Relaxed crystal structures

CsRe3O6F10 (P-1), relaxed in r2SCAN:
{"group": "P-1", "cell": {"a": 7.232, "b": 9.897, "c": 10.389, "alpha": 114.91, "beta": 90.87, "gamma": 93.16}, "sites": [["Cs", "2i", 0.1884, 0.2106, 0.1201], ["Re", "2i", 0.2389, 0.4777, 0.6703], ["Re", "2i", 0.2605, 0.7216, 0.1175], ["Re", "2i", 0.2821, 0.8699, 0.6384], ["O", "2i", 0.2256, 0.4113, 0.4924], ["O", "2i", 0.2665, 0.8322, 0.2919], ["O", "2i", 0.2955, 0.3294, 0.697], ["O", "2i", 0.3132, 0.5544, 0.1108], ["O", "2i", 0.3549, 0.0186, 0.6111], ["O", "2i", 0.3843, 0.7276, 0.5108], ["F", "2i", 0.006, 0.6736, 0.0907], ["F", "2i", 0.0131, 0.5347, 0.3023], ["F", "2i", 0.0517, 0.8301, 0.5448], ["F", "2i", 0.1357, 0.9668, 0.8023], ["F", "2i", 0.1693, 0.6865, 0.6914], ["F", "2i", 0.1957, 0.8701, 0.0525], ["F", "2i", 0.2389, 0.6017, 0.8871], ["F", "2i", 0.4581, 0.8912, 0.7804], ["F", "2i", 0.4739, 0.5723, 0.6994], ["F", "2i", 0.5023, 0.2285, 0.9227]]}

Sn2OF5 (C2/m), relaxed in r2SCAN:
{"group": "C2/m", "cell": {"a": 9.185, "b": 6.685, "c": 8.33, "beta": 116.46}, "sites": [["Sn", "2a", 0, 0, 0], ["Sn", "2c", 0, 0, 0.5], ["Sn", "4i", 0.4718, 0, 0.1759], ["O", "4g", 0, 0.3053, 0], ["F", "4i", 0.1038, 0, 0.2609], ["F", "4i", 0.2225, 0, -0.0014], ["F", "4i", 0.2995, 0, 0.6473], ["F", "8j", 0.087, 0.2908, 0.7001]]}

Na3MoO3F3 (R3), relaxed in r2SCAN:
{"group": "R3", "cell": {"a": 5.591, "c": 14.544}, "sites": [["Na", "3a", 0, 0, 0], ["Na", "3a", 0, 0, 0.2187], ["Na", "3a", 0, 0, 0.502], ["Mo", "3a", 0, 0, 0.7279], ["O", "9b", 0.029, 0.4064, 0.4448], ["F", "9b", 0.0796, 0.6916, 0.291]]}

BaTiOF4 (Pbcm), relaxed in r2SCAN:
{"group": "Pbcm", "cell": {"a": 5.152, "b": 13.741, "c": 5.532}, "sites": [["Ba", "4d", 0.2415, 0.0932, 0.25], ["Ti", "4d", 0.186, 0.8232, 0.25], ["O", "4c", 0.9533, 0.25, 0], ["F", "4d", 0.1023, 0.4134, 0.25], ["F", "4d", 0.4905, 0.2647, 0.25], ["F", "8e", 0.3188, 0.5816, 0.5126]]}

PbZr3O4F6 (Fm-3m), relaxed in r2SCAN:
{"group": "Fm-3m", "cell": {"a": 10.947}, "sites": [["Pb", "8c", 0.25, 0.25, 0.25], ["Zr", "24e", 0.2769, 0, 0], ["O", "32f", 0.3841, 0.3841, 0.3841], ["F", "48h", 0, 0.164, 0.164]]}

LaOF (P4/nmm), relaxed in r2SCAN:
{"group": "P4/nmm", "origin": 2, "cell": {"a": 4.076, "c": 5.827}, "sites": [["La", "2c", 0.25, 0.25, 0.2156], ["O", "2a", 0.75, 0.25, 0], ["F", "2b", 0.75, 0.25, 0.5]]}

KNaNbOF5 (P4/nmm), relaxed in r2SCAN:
{"group": "P4/nmm", "origin": 2, "cell": {"a": 5.918, "c": 8.514}, "sites": [["K", "2a", 0.75, 0.25, 0], ["Na", "2c", 0.25, 0.25, 0.266], ["Nb", "2c", 0.25, 0.25, 0.736], ["O", "2c", 0.25, 0.25, 0.5336], ["F", "2c", 0.25, 0.25, 0.9905], ["F", "8j", 0.0191, 0.0191, 0.7751]]}

BaAl(BO3)F2 (P-62c), relaxed in r2SCAN:
{"group": "P-62c", "cell": {"a": 4.887, "c": 9.372}, "sites": [["Ba", "2a", 0, 0, 0], ["Al", "2c", "1/3", "2/3", 0.25], ["B", "2d", "2/3", "1/3", 0.25], ["O", "6h", 0.3829, 0.0555, 0.25], ["F", "4f", "1/3", "2/3", 0.0538]]}

BiOF (Pbcm), relaxed in r2SCAN:
{"group": "Pbcm", "cell": {"a": 6.221, "b": 5.353, "c": 5.312}, "sites": [["Bi", "4d", 0.2064, 0.0156, 0.25], ["O", "4c", 0.9963, 0.25, 0], ["F", "4d", 0.3505, 0.4518, 0.25]]}

SrSn3O2F10 (C2/m), relaxed in r2SCAN:
{"group": "C2/m", "cell": {"a": 9.185, "b": 6.692, "c": 8.345, "beta": 116.27}, "sites": [["Sn", "2a", 0, 0, 0], ["Sr", "2c", 0, 0, 0.5], ["Sn", "4i", 0.4707, 0, 0.1748], ["O", "4g", 0, 0.3052, 0], ["F", "4i", 0.1023, 0, 0.2596], ["F", "4i", 0.2221, 0, -0.002], ["F", "4i", 0.3019, 0, 0.6491], ["F", "8j", 0.0879, 0.2917, 0.7019]]}
